Relaxed structures from a DFT study of interstitial H near the interface of amorphous Al2O3 on amorphous SiO2

They can include metastable forms and reference structures, such as a clean host or a free molecule. Learned potentials proposed many of the starting structures, and made any amorphous part.

A periodic cell (Al52HO148Si35, charge -1), relaxed in r2SCAN:
236
Lattice="11 0 0 0 11 0 0 0 24.3453" pbc="T T T"
Al 5.317 1.046 0.141
Al 2.415 8.213 0.108
O 2.913 6.317 0.195
Si 7.151 7.41 0.246
O 4.208 8.684 0.321
O 1.157 1.972 0.449
Si 8.935 5.139 0.449
O 4.1 2.277 0.572
Al 6.014 4.816 0.592
Al 0.897 0.215 0.729
O 2.315 10.149 0.668
Al 10.641 2.846 0.871
O 9.514 1.591 1.198
O 7.671 4.345 1.154
O 6.095 6.546 1.18
Al 9.861 7.724 1.25
O 8.113 8.312 1.242
Al 3.834 9.966 1.598
O 5.089 0.198 1.728
O 9.563 6.019 1.698
O 1.885 7.819 1.76
O 2.681 4.118 1.932
Al 2.431 6.042 1.974
O 5.463 4.166 2.11
Al 4.082 3.114 2.154
O 10.966 3.633 2.419
Al 8.511 1.301 2.541
O 0.61 10.847 2.487
O 10.515 8.543 2.584
O 7.474 10.879 2.725
Al 1.288 9.143 2.817
Al 7.398 9.137 2.796
Al 5.435 6.782 2.919
O 5.797 8.481 2.923
Al 7.133 4.13 3.016
O 7.088 2.298 3.107
Al 10.338 5.18 3.087
Al 5.877 0.931 3.219
O 3.72 6.423 3.222
O 3.072 9.844 3.175
Al 1.522 3.739 3.295
O 1.196 5.609 3.255
O 4.386 2.082 3.595
O 8.766 4.36 3.744
Al 0.322 0.877 3.882
O 1.656 2.012 3.88
O 9.6 1.384 3.953
O 6.398 5.654 3.964
O 8.365 8.477 4.088
O 10.035 6.351 4.35
Al 10.174 8.07 4.324
O 0.949 8.603 4.505
O 2.722 4.071 4.6
Al 3.844 10.308 4.668
O 5.52 10.894 4.657
Al 2.941 5.793 4.771
Al 3.167 2.359 5.004
Al 9.393 2.449 5.36
O 10.871 3.376 5.397
Al 9.06 5.254 5.379
O 0.23 10.938 5.452
O 2.984 0.559 5.6
O 3.519 8.848 5.628
O 4.348 5.766 5.839
Al 6.167 5.997 5.773
Al 7.854 8.28 5.792
Al 1.829 8.38 5.963
O 8.361 3.697 6.103
O 7.962 6.46 6.082
O 6.061 7.796 6.131
O 7.937 10.102 6.118
Al 6.459 0.085 6.211
O 1.943 6.65 6.151
O 9.809 8.413 6.19
Al 9.664 10.495 6.419
Al 1.574 0.193 6.579
O 6.512 1.716 6.629
O 9.479 1.305 6.708
O 3.543 2.952 6.744
O 10.269 5.527 6.734
Al 4.688 8.564 6.89
Al 10.964 3.976 7.013
O 6.063 4.644 7.036
Al 7.076 3.215 7.166
Al 4.297 4.593 7.268
O 5.559 10.043 7.256
O 1.648 9.556 7.358
Al 9.775 6.968 7.601
O 1.243 1.492 7.705
O 1.533 4.278 7.684
Al 1.808 5.998 7.839
O 10.073 10.544 8.172
Al 10.475 1.366 8.31
Al 2.49 2.84 8.252
O 10.118 3.162 8.38
O 3.507 5.927 8.355
O 0.422 7.006 8.474
O 8.727 8.165 8.528
O 3.964 8.789 8.534
O 8.687 5.741 8.771
O 7.334 3.336 8.974
O 4.222 3.688 9.022
Al 2.386 9.409 9.012
Al 5.671 9.651 8.995
Al 8.896 9.764 9.211
Al 8.959 4.091 9.341
O 7.282 10.437 9.323
Al 7.715 7.044 9.424
O 6.188 7.963 9.647
O 5.014 0.156 9.723
O 1.899 2.763 9.943
Al 5.81 3.691 9.857
O 2.382 10.879 9.975
Al 3.693 5.359 10.13
O 10.794 1.077 10.17
O 1.719 5.483 10.2
Al 0.644 6.908 10.244
O 1.863 8.237 10.321
O 5.605 5.328 10.431
Al 6.629 0.679 10.522
Al 1.541 1.271 10.802
O 9.486 9.905 10.825
O 8.253 1.262 10.937
O 9.729 4.187 10.907
O 5.884 2.434 11.125
O 3.975 6.896 11.137
Al 3.981 10.847 11.104
Si 9.616 0.452 11.197
O 7.758 6.793 11.159
Al 5.832 7.001 11.247
O 10.306 7.288 11.219
Al 1.489 3.989 11.288
Si 2.898 8.004 11.635
O 3.291 4.172 11.706
O 3.65 9.351 11.898
O 5.784 10.922 11.948
O 3.065 1.027 12.044
O 0.907 2.393 12.192
Si 9.032 7.11 12.169
O 7.547 4.007 12.283
Si 9.13 4.319 12.405
Si 6.398 2.971 12.627
O 0.877 4.97 12.638
O 10.15 0.649 12.713
O 1.978 7.394 12.798
O 5.991 7.759 12.838
O 9.226 5.78 13.068
O 8.559 8.282 13.177
Si 10.751 2.036 13.312
Si 3.664 4.031 13.3
O 9.697 3.223 13.418
O 5.267 3.859 13.371
Si 6.046 0.243 13.512
O 6.815 1.689 13.53
Si 1.622 6.001 13.594
Si 3.188 1.111 13.68
Si 7.063 8.414 13.843
O 3.056 2.691 14.016
O 3.049 5.319 14.073
O 4.595 0.501 14.182
O 6.833 10.015 14.163
O 2.047 0.182 14.345
O 0.688 6.434 14.82
O 0.133 1.772 14.851
O 7.063 7.715 15.307
Si 1.03 0.62 15.534
O 0.151 10.42 16.124
Si 0.019 6.507 16.271
O 9.814 5.44 16.48
O 10.43 7.99 16.553
O 1.929 1.265 16.69
Si 6.881 7.778 16.908
O 5.434 7.132 17.263
Si 10.71 9.393 17.3
O 1.153 6.179 17.356
O 7.071 9.353 17.383
O 8.153 1.132 17.636
O 7.859 6.713 17.64
O 1.565 3.624 17.704
Si 8.872 5.469 17.808
O 3.111 7.973 17.796
O 8.198 3.969 17.93
Si 1.785 2.078 18.062
O 9.432 9.931 18.115
Si 7.941 10.544 18.139
Si 1.864 5.096 18.297
O 3.457 5.436 18.265
Si 4.217 6.886 18.269
O 0.844 9.208 18.423
Si 8.015 2.488 18.599
Si 2.359 8.925 18.846
O 3.198 10.297 18.81
O 0.594 1.386 18.946
O 3.156 1.925 18.907
O 9.772 5.899 19.09
O 6.518 2.286 19.218
O 7.213 10.76 19.587
Si 3.341 0.569 19.782
O 1.181 5.147 19.771
O 4.682 7.155 19.811
O 9.061 2.421 19.853
Si 6.324 0.994 20.203
O 2.4 8.204 20.302
O 4.799 0.553 20.396
Si 10.735 5.612 20.372
Si 0.628 1.048 20.557
O 2.117 0.485 20.846
O 10.496 0.049 21.104
Si 3.684 7.53 21.053
Si 9.741 2.962 21.24
O 9.869 4.548 21.223
O 0.281 2.433 21.325
O 0.042 6.762 21.426
O 6.755 1.44 21.66
O 3.384 6.224 21.937
O 4.393 8.649 21.978
O 9.933 8.857 22.205
O 8.902 2.494 22.533
Si 9.972 10.426 22.531
Si 0.077 7.8 22.658
H 2.966 1.321 22.849
Si 7.767 1.39 22.904
O 1.583 8.296 22.943
O 8.475 10.936 22.893
O 2.505 4.065 23.217
Si 3.449 5.338 23.302
Si 5.082 9.15 23.329
O 5.203 10.719 23.393
O 6.486 8.336 23.49
O 4.997 4.91 23.586
O 10.905 10.668 23.796
Al 2.624 2.47 23.853
O 8.059 6.231 23.904
O 10.577 7.303 24.113
O 6.884 1.744 24.208
O 10.047 4.181 24.235

A periodic cell (Al52HO148Si35, charge -1), relaxed in r2SCAN:
236
Lattice="11 0 0 0 11 0 0 0 24.3453" pbc="T T T"
Al 2.037 8.528 0.013
Al 5.35 1.032 0.07
Al 2.496 2.91 0.144
Si 8.945 5.273 0.12
O 2.755 6.316 0.228
O 3.991 8.836 0.324
O 1.034 1.982 0.38
Si 6.961 7.553 0.366
O 4.115 2.223 0.465
Al 6.106 5.067 0.518
O 2.069 10.354 0.684
Al 0.525 0.313 0.832
Al 10.528 2.815 0.889
O 7.736 4.477 1.112
Al 9.981 7.827 1.172
O 9.691 1.338 1.263
O 5.874 6.737 1.308
O 8.155 8.272 1.271
O 9.698 6.098 1.419
Al 3.644 10.152 1.514
O 5.093 0.208 1.676
O 2.667 3.706 1.768
O 1.922 8.072 1.773
O 5.512 4.209 1.996
Al 2.409 6.405 1.957
Al 4.255 3.048 2.107
O 10.915 3.559 2.43
Al 8.557 1.24 2.568
O 10.546 8.583 2.584
O 0.52 10.926 2.618
O 7.503 10.843 2.73
Al 7.184 4.159 2.871
Al 10.32 5.219 2.87
O 1.195 5.563 2.899
Al 7.47 9.104 2.856
Al 1.277 9.301 2.873
O 7.134 2.291 2.972
Al 5.423 6.846 3.037
Al 5.934 0.898 3.173
Al 1.546 3.734 3.17
O 5.889 8.501 3.177
O 3.059 10.002 3.168
O 3.679 6.499 3.258
O 4.465 2.084 3.583
O 8.778 4.463 3.636
O 1.694 2.043 3.89
Al 0.313 0.981 3.994
O 9.555 1.376 4.029
O 6.383 5.636 3.969
O 8.467 8.454 4.117
O 10.187 6.313 4.256
Al 10.247 8.041 4.311
O 2.747 4.125 4.464
O 0.999 8.626 4.517
Al 3.906 10.342 4.65
O 5.58 10.926 4.655
Al 3.057 5.793 4.807
Al 3.192 2.39 4.955
Al 9.148 5.234 5.274
Al 9.393 2.357 5.483
O 10.919 3.183 5.482
O 0.259 10.965 5.511
O 3.038 0.581 5.599
O 3.601 8.852 5.59
Al 6.26 5.963 5.775
Al 7.923 8.25 5.802
O 4.434 5.744 5.854
Al 1.913 8.381 5.948
O 8.398 3.694 6.044
O 8.058 6.426 6.024
O 2.022 6.642 6.128
O 7.999 10.065 6.131
Al 6.531 0.078 6.198
O 6.151 7.748 6.209
O 9.886 8.367 6.199
Al 9.726 10.433 6.468
Al 1.643 0.195 6.587
O 6.596 1.713 6.61
O 3.563 2.995 6.689
O 10.343 5.481 6.662
O 9.459 1.232 6.822
Al 4.761 8.568 6.869
Al 0.01 3.932 7.022
O 6.136 4.639 7.065
Al 7.146 3.212 7.158
O 5.618 10.049 7.244
Al 4.369 4.576 7.276
O 1.736 9.547 7.344
Al 9.831 6.913 7.561
O 1.308 1.468 7.737
O 1.573 4.259 7.691
Al 1.865 5.973 7.819
Al 2.543 2.828 8.246
O 10.178 10.47 8.21
Al 10.537 1.319 8.349
O 3.559 5.893 8.35
O 10.172 3.127 8.392
O 0.472 6.959 8.447
O 8.788 8.12 8.512
O 4.036 8.771 8.515
O 8.751 5.696 8.739
O 7.395 3.305 8.97
O 4.277 3.638 8.994
Al 2.464 9.404 8.999
Al 5.741 9.627 8.981
Al 8.965 9.709 9.224
Al 9.016 4.056 9.348
O 7.354 10.403 9.32
Al 7.773 7 9.398
O 6.254 7.934 9.632
O 5.083 0.128 9.721
Al 5.863 3.659 9.84
O 1.955 2.737 9.948
O 2.457 10.865 9.979
Al 3.741 5.338 10.127
O 10.856 1.038 10.194
O 1.779 5.462 10.196
Al 0.703 6.885 10.218
O 1.927 8.217 10.282
O 5.653 5.297 10.409
Al 6.695 0.651 10.514
Al 1.606 1.245 10.817
O 9.533 9.867 10.845
O 8.315 1.234 10.937
O 9.803 4.156 10.903
O 5.938 2.415 11.117
O 7.819 6.75 11.136
O 4.038 6.875 11.116
Al 4.051 10.831 11.111
Si 9.67 0.414 11.211
Al 5.894 6.978 11.223
O 10.362 7.256 11.195
Al 1.539 3.96 11.276
Si 2.958 7.985 11.599
O 3.346 4.155 11.695
O 3.713 9.324 11.88
O 5.842 10.914 11.947
O 3.12 0.987 12.076
Si 9.091 7.077 12.149
O 0.967 2.355 12.208
O 7.615 3.987 12.259
Si 9.2 4.288 12.4
Si 6.455 2.966 12.612
O 0.919 4.934 12.615
O 10.199 0.611 12.726
O 2.02 7.372 12.742
O 6.054 7.751 12.807
O 9.285 5.754 13.055
O 8.62 8.249 13.156
Si 10.805 1.996 13.323
O 5.33 3.87 13.35
Si 3.723 4.034 13.29
O 9.756 3.191 13.419
Si 6.123 0.24 13.507
O 6.881 1.691 13.521
Si 1.655 5.99 13.547
Si 3.269 1.11 13.709
Si 7.124 8.402 13.816
O 3.135 2.694 14.019
O 3.082 5.319 14.051
O 6.92 10.009 14.136
O 4.682 0.5 14.194
O 2.16 0.21 14.453
O 0.668 6.461 14.713
O 0.164 1.719 14.865
O 7.095 7.715 15.284
Si 1.103 0.639 15.607
Si 0.019 6.52 16.171
O 0.319 10.377 16.2
O 9.831 5.444 16.418
O 10.401 7.992 16.459
O 1.887 1.376 16.786
Si 6.929 7.822 16.885
O 1.214 6.199 17.188
O 5.476 7.232 17.283
Si 10.747 9.331 17.294
O 7.131 9.404 17.326
O 8.2 1.169 17.565
O 7.902 6.751 17.616
Si 8.903 5.493 17.755
O 1.5 3.684 17.851
O 8.194 4.011 17.87
O 3.173 8.078 17.9
O 3.522 5.483 18.096
O 9.49 9.963 18.067
Si 8.01 10.584 18.079
Si 1.78 2.142 18.187
Si 1.927 5.198 18.211
Si 4.258 6.934 18.274
Si 8.044 2.522 18.531
O 0.764 8.941 18.473
Si 2.294 8.934 18.938
O 2.819 10.447 18.879
O 3.194 2.018 18.965
O 9.834 5.91 19.023
O 0.67 1.409 19.148
O 6.554 2.287 19.16
O 7.335 10.796 19.55
O 1.351 5.484 19.699
Si 3.323 0.645 19.826
O 9.123 2.489 19.753
O 4.671 7.057 19.842
O 4.85 0.371 20.126
Si 6.332 0.967 20.102
Si 10.859 5.749 20.279
O 2.475 8.296 20.407
Si 0.7 0.967 20.739
O 2.288 0.758 21.087
O 10.224 4.53 21.102
Si 3.722 7.509 21.099
O 10.842 10.658 21.144
Si 9.708 3.027 21.184
O 0.034 7.004 21.291
O 6.547 1.407 21.611
O 0.022 2.163 21.582
O 3.269 6.244 21.972
O 4.593 8.531 21.989
O 8.548 2.853 22.292
O 9.489 8.775 22.375
O 8.617 0.231 22.534
Si 9.951 10.334 22.495
Si 7.7 1.536 22.722
Si 10.373 7.454 22.699
H 2.131 8.626 22.798
O 2.465 4.056 23.229
O 9.579 6.196 23.224
O 4.872 10.838 23.28
Si 3.364 5.387 23.353
Si 4.918 9.252 23.375
O 4.895 4.983 23.658
O 6.405 8.721 23.797
O 7.423 6.192 23.948
O 10.743 10.536 23.852
O 6.942 1.657 24.137
O 0.152 7.89 24.135
O 9.876 3.984 24.212

A periodic cell (Al52HO148Si35, charge -1), relaxed in r2SCAN:
236
Lattice="11 0 0 0 11 0 0 0 24.3453" pbc="T T T"
Al 5.271 0.998 0.054
Al 2.416 2.863 0.071
O 2.851 6.348 0.158
Si 7.085 7.327 0.234
O 0.982 1.913 0.388
Si 8.86 5.084 0.394
O 4.183 8.673 0.414
O 3.958 2.09 0.478
Al 5.974 4.705 0.552
O 2.361 10.267 0.564
Al 0.854 0.171 0.721
Al 10.449 2.744 0.839
O 9.347 1.51 1.202
O 7.624 4.287 1.155
O 6.026 6.455 1.164
Al 9.813 7.7 1.202
O 8.046 8.235 1.232
O 9.503 5.978 1.629
Al 3.801 10.01 1.589
O 5.108 0.197 1.703
O 2.589 3.681 1.725
O 1.83 7.968 1.66
Al 2.346 6.284 1.891
Al 4.103 2.886 2.129
O 5.403 4.011 2.052
O 10.868 3.498 2.392
O 0.587 10.814 2.484
Al 8.468 1.215 2.605
O 10.485 8.47 2.576
Al 7.385 9.039 2.81
Al 1.226 9.145 2.844
O 7.453 10.784 2.782
O 1.145 5.506 2.908
Al 5.398 6.719 2.882
Al 7.098 4.056 2.988
Al 10.279 5.103 2.974
O 5.786 8.399 2.965
O 7.056 2.224 3.139
Al 5.883 0.833 3.236
Al 1.481 3.652 3.151
O 3.649 6.393 3.153
O 3.043 9.846 3.164
O 4.363 1.953 3.606
O 8.725 4.344 3.697
Al 0.3 0.827 3.899
O 1.625 1.96 3.863
O 6.328 5.558 3.905
O 9.578 1.304 3.989
O 8.372 8.354 4.077
O 10.146 6.225 4.315
Al 10.176 7.953 4.311
O 2.708 4.04 4.417
O 0.956 8.518 4.496
Al 3.002 5.722 4.749
Al 3.838 10.259 4.668
O 5.52 10.81 4.67
Al 3.119 2.313 4.962
Al 9.11 5.157 5.339
Al 9.409 2.334 5.422
O 10.877 3.269 5.42
O 0.232 10.861 5.45
O 2.97 0.508 5.586
O 3.545 8.782 5.615
Al 6.196 5.909 5.729
O 4.384 5.663 5.789
Al 7.867 8.183 5.783
O 7.975 6.356 5.986
Al 1.855 8.306 5.955
O 8.386 3.615 6.076
O 1.98 6.564 6.107
O 7.967 10.01 6.096
Al 6.496 0.009 6.2
O 6.082 7.699 6.151
O 9.826 8.306 6.178
Al 9.685 10.396 6.446
Al 1.578 0.128 6.577
O 6.553 1.643 6.607
O 3.513 2.931 6.665
O 10.288 5.456 6.718
O 9.487 1.199 6.758
Al 4.72 8.509 6.891
Al 10.982 3.907 7.019
O 6.092 4.566 7
Al 7.11 3.144 7.151
Al 4.33 4.516 7.239
O 1.682 9.492 7.345
O 5.606 9.976 7.251
Al 9.827 6.899 7.603
O 1.269 1.428 7.703
O 1.552 4.215 7.676
Al 1.848 5.928 7.83
Al 2.518 2.781 8.238
O 10.136 10.448 8.192
Al 10.514 1.287 8.342
O 3.556 5.862 8.308
O 10.142 3.084 8.374
O 0.471 6.953 8.44
O 8.779 8.102 8.529
O 3.997 8.748 8.526
O 8.721 5.673 8.745
O 7.374 3.279 8.95
O 4.26 3.597 8.95
Al 2.433 9.394 9.007
Al 5.72 9.606 8.993
Al 8.952 9.691 9.249
Al 9.001 4.028 9.344
O 7.339 10.382 9.323
Al 7.75 6.976 9.398
O 6.231 7.91 9.601
O 5.07 0.119 9.707
Al 5.838 3.643 9.81
O 1.941 2.715 9.935
O 2.443 10.865 9.97
Al 3.728 5.329 10.104
O 1.768 5.449 10.146
O 10.851 1.021 10.189
Al 0.691 6.873 10.22
O 1.899 8.212 10.285
O 5.631 5.288 10.361
Al 6.689 0.648 10.503
Al 1.599 1.236 10.832
O 8.315 1.222 10.932
O 9.854 4.144 10.873
O 9.534 9.867 10.861
O 5.93 2.407 11.087
O 7.787 6.728 11.13
O 4.012 6.862 11.094
Al 4.049 10.836 11.114
Si 9.675 0.415 11.232
Al 5.866 6.97 11.2
O 10.324 7.245 11.153
Al 1.529 3.956 11.264
O 3.35 4.157 11.648
Si 2.945 7.982 11.593
O 3.717 9.314 11.845
O 5.832 10.931 11.933
O 3.099 0.962 12.098
Si 9.069 7.061 12.132
O 0.975 2.37 12.201
O 7.652 3.969 12.159
Si 9.231 4.276 12.368
Si 6.481 2.979 12.565
O 0.939 4.958 12.598
O 10.228 0.627 12.741
O 2.002 7.388 12.738
O 6.026 7.799 12.741
O 9.294 5.738 13.028
O 8.601 8.232 13.132
Si 3.761 4.064 13.241
O 5.372 3.921 13.275
Si 10.84 2.012 13.351
O 9.761 3.186 13.403
Si 6.149 0.266 13.488
O 6.909 1.715 13.482
Si 1.675 5.999 13.555
Si 3.301 1.141 13.731
Si 7.098 8.418 13.771
O 3.191 2.734 13.982
O 3.132 5.354 13.993
O 6.957 10.031 14.084
O 4.723 0.534 14.186
O 2.234 0.295 14.565
O 0.739 6.434 14.765
O 0.259 1.813 14.886
O 6.994 7.711 15.212
Si 1.159 0.737 15.707
O 0.32 10.449 16.133
Si 0.044 6.556 16.207
O 9.832 5.489 16.376
O 10.47 8.049 16.445
Si 6.899 7.885 16.818
O 1.878 1.38 16.977
O 7.216 9.459 17.171
O 1.18 6.278 17.294
O 5.433 7.408 17.298
Si 10.822 9.403 17.263
O 8.248 1.211 17.493
O 7.829 6.751 17.495
Si 8.847 5.517 17.676
O 1.835 3.781 17.826
O 8.161 4.027 17.799
O 9.549 10.001 18.02
Si 8.076 10.615 17.982
O 3.374 8.627 18.105
Si 1.922 5.306 18.333
O 3.435 5.893 18.336
Si 1.91 2.248 18.356
Si 4.268 7.302 18.385
O 0.874 9.128 18.427
Si 8 2.536 18.479
O 9.742 5.997 18.942
O 6.524 2.231 19.081
O 3.243 2.076 19.212
Si 2.288 9.19 19.183
O 0.658 1.773 19.298
O 7.421 10.757 19.447
O 4.868 0.185 19.775
O 9.016 2.56 19.754
O 1.131 5.333 19.759
O 2.535 10.615 19.814
Si 6.298 0.84 19.947
O 4.792 7.337 19.943
Si 10.652 5.78 20.266
Si 3.461 0.936 20.419
O 2.322 8.04 20.351
Si 0.642 1.357 20.891
O 9.762 4.748 21.118
Si 3.643 7.488 21.084
O 10.771 0.03 21.244
Si 9.449 3.191 21.189
O 10.857 6.979 21.296
O 6.59 1.181 21.485
O 2.117 1.302 21.492
H 4.276 1.555 21.511
O 10.806 2.5 21.697
O 3.362 6.126 21.889
O 4.148 8.574 22.176
O 8.277 2.982 22.286
O 9.704 8.981 22.274
Si 10.882 7.901 22.608
Si 9.965 10.545 22.567
Si 7.552 1.587 22.683
O 8.612 0.381 22.826
O 1.392 8.377 22.939
O 2.378 4.08 23.245
Si 3.379 5.323 23.281
Si 5.032 9.084 23.385
O 5.176 10.643 23.38
O 6.42 8.255 23.48
O 4.888 4.829 23.611
O 7.944 6.138 23.861
O 6.689 1.881 24.028
O 10.418 7.255 24.025
O 10.755 10.52 23.97
O 9.947 4.09 24.193
Al 2.369 8.37 24.341

A periodic cell (Al52HO148Si35, charge -1), relaxed in r2SCAN:
236
Lattice="11 0 0 0 11 0 0 0 24.3453" pbc="T T T"
Al 5.438 1.05 0.096
Al 2.515 2.864 0.081
O 0.953 2.053 0.232
O 3.059 6.095 0.322
Si 6.998 7.558 0.28
O 4.149 2.209 0.437
Si 8.811 5.291 0.415
O 4.112 8.878 0.469
Al 5.948 4.922 0.605
O 2.283 10.648 0.672
Al 0.611 0.391 0.823
Al 10.487 2.926 0.794
O 9.635 1.469 1.217
O 7.6 4.433 1.159
O 5.986 6.63 1.232
Al 9.812 7.8 1.2
O 8.068 8.373 1.271
O 1.827 8.187 1.494
Al 3.769 10.208 1.609
O 5.155 0.3 1.744
O 9.443 6.114 1.697
O 2.596 3.531 1.751
Al 2.375 6.529 1.842
Al 4.185 2.936 2.128
O 5.395 4.158 2.087
O 10.876 3.601 2.386
Al 8.545 1.303 2.555
O 10.518 8.536 2.571
O 0.523 10.912 2.562
O 1.185 5.612 2.793
Al 7.432 9.141 2.844
Al 1.238 9.254 2.808
O 7.52 10.889 2.792
Al 5.387 6.869 2.943
Al 7.108 4.181 2.985
Al 10.312 5.219 2.959
O 7.115 2.328 3.057
Al 1.515 3.75 3.124
O 5.845 8.52 3.095
O 3.625 6.601 3.202
O 3.038 9.971 3.183
Al 5.951 0.926 3.259
O 4.418 2.051 3.643
O 8.739 4.452 3.701
O 1.621 2.066 3.922
O 6.323 5.665 3.937
Al 0.299 0.936 3.967
O 9.575 1.409 4.001
O 8.431 8.446 4.101
O 10.221 6.291 4.344
Al 10.217 8.026 4.31
O 2.716 4.157 4.408
O 0.984 8.61 4.471
Al 3.025 5.834 4.744
Al 3.866 10.359 4.673
O 5.556 10.905 4.689
Al 3.13 2.416 4.965
Al 9.139 5.222 5.338
Al 9.378 2.401 5.45
O 10.848 3.325 5.464
O 0.239 10.94 5.49
O 2.993 0.597 5.61
O 3.562 8.87 5.608
O 4.384 5.766 5.822
Al 6.211 5.984 5.752
Al 7.889 8.249 5.79
Al 1.871 8.398 5.931
O 8.006 6.427 5.997
O 8.359 3.692 6.086
O 1.979 6.657 6.1
O 7.971 10.067 6.131
Al 6.504 0.074 6.23
O 6.11 7.765 6.192
O 9.859 8.377 6.2
Al 9.696 10.445 6.458
Al 1.602 0.203 6.595
O 6.552 1.709 6.637
O 3.499 3.031 6.678
O 10.293 5.514 6.742
O 9.468 1.253 6.776
Al 4.723 8.571 6.882
O 6.081 4.648 7.034
Al 10.959 3.958 7.057
Al 7.091 3.22 7.171
Al 4.318 4.604 7.257
O 1.688 9.553 7.344
O 5.591 10.042 7.267
Al 9.817 6.96 7.603
O 1.262 1.493 7.726
O 1.526 4.282 7.71
Al 1.824 6 7.789
O 10.127 10.497 8.206
Al 10.497 1.336 8.347
Al 2.503 2.855 8.254
O 3.513 5.913 8.339
O 10.116 3.133 8.409
O 0.463 7.001 8.463
O 8.757 8.142 8.533
O 3.992 8.776 8.525
O 8.705 5.715 8.764
O 7.337 3.327 8.979
O 4.23 3.652 8.986
Al 2.417 9.403 9.005
Al 5.703 9.632 9
Al 8.929 9.734 9.237
O 7.316 10.414 9.333
Al 8.962 4.071 9.366
Al 7.737 7.019 9.417
O 6.215 7.943 9.645
O 5.047 0.141 9.723
Al 5.806 3.666 9.853
O 1.913 2.753 9.951
O 2.415 10.872 9.971
Al 3.692 5.358 10.131
O 10.822 1.052 10.195
O 1.748 5.472 10.22
Al 0.678 6.896 10.237
O 1.888 8.234 10.309
O 5.601 5.305 10.417
Al 6.659 0.663 10.525
Al 1.572 1.257 10.815
O 8.281 1.25 10.94
O 9.753 4.16 10.921
O 9.506 9.887 10.852
O 5.903 2.422 11.129
O 3.998 6.892 11.124
Al 4.013 10.838 11.106
Si 9.638 0.435 11.22
O 7.775 6.752 11.151
Al 5.853 6.981 11.237
O 10.319 7.26 11.191
Al 1.508 3.97 11.296
Si 2.921 7.999 11.623
O 3.313 4.155 11.707
O 3.672 9.343 11.897
O 5.808 10.913 11.949
O 3.094 1.013 12.05
O 0.933 2.364 12.214
Si 9.053 7.083 12.155
O 7.58 3.987 12.297
Si 9.164 4.295 12.425
Si 6.419 2.961 12.631
O 0.89 4.944 12.64
O 10.162 0.632 12.737
O 1.993 7.376 12.769
O 6.013 7.753 12.818
O 9.254 5.765 13.068
O 8.582 8.265 13.149
Si 10.781 2.008 13.343
Si 3.685 4.021 13.303
O 9.736 3.206 13.445
O 5.29 3.856 13.369
Si 6.074 0.232 13.514
O 6.837 1.679 13.533
Si 1.636 5.992 13.577
Si 3.216 1.098 13.688
Si 7.09 8.402 13.823
O 3.086 2.679 14.021
O 3.061 5.311 14.066
O 4.625 0.487 14.187
O 6.867 10.003 14.151
O 2.083 0.166 14.358
O 0.681 6.457 14.771
O 0.158 1.72 14.882
O 7.092 7.699 15.279
Si 1.078 0.583 15.567
Si 0.008 6.482 16.22
O 0.245 10.362 16.18
O 9.791 5.423 16.388
O 10.433 7.959 16.547
O 1.98 1.228 16.719
Si 6.878 7.747 16.878
O 5.407 7.138 17.186
O 1.153 6.107 17.271
Si 10.758 9.328 17.336
O 7.105 9.311 17.379
O 8.194 1.078 17.585
O 7.816 6.638 17.595
O 1.555 3.552 17.743
Si 8.872 5.431 17.734
O 8.254 3.911 17.883
O 3.136 7.996 17.855
Si 1.87 2.024 18.105
O 3.448 5.397 18.141
O 9.477 9.892 18.121
Si 7.99 10.498 18.122
Si 1.862 5.056 18.246
Si 4.217 6.841 18.218
Si 8.07 2.432 18.55
O 0.837 9.067 18.499
O 3.278 1.924 18.898
Si 2.365 8.889 18.947
O 9.798 5.905 18.979
O 3.059 10.336 18.963
O 0.761 1.284 19.061
O 6.578 2.242 19.179
O 7.319 10.735 19.59
O 1.187 5.171 19.721
O 9.121 2.336 19.805
O 4.718 6.967 19.752
Si 3.424 0.618 19.858
Si 6.417 0.964 20.187
Si 10.718 5.606 20.284
O 4.912 0.471 20.354
O 2.514 8.165 20.383
Si 0.803 1.122 20.7
Si 3.83 7.438 21.042
O 2.346 0.773 21.075
O 9.801 4.549 21.092
Si 9.763 2.964 21.174
O 10.787 0.055 21.331
O 0.324 2.536 21.299
O 10.978 6.738 21.362
O 6.823 1.471 21.633
O 4.763 8.451 21.853
O 3.383 6.209 21.973
O 9.864 8.838 22.142
O 8.985 2.491 22.503
Si 10.945 7.724 22.627
Si 10.024 10.36 22.598
Si 7.837 1.401 22.87
H 3.253 9.665 22.907
O 8.554 10.962 22.862
O 1.409 8.241 22.967
O 2.58 3.999 23.164
Si 3.508 5.307 23.316
Si 4.795 9.285 23.271
O 5.184 10.844 23.287
O 5.072 4.871 23.511
O 6.304 8.582 23.69
O 7.852 6.334 23.911
O 10.351 7.194 24.036
O 10.832 10.396 23.995
O 7.016 1.736 24.216
O 9.886 4.272 24.215
Al 2.329 8.991 24.197
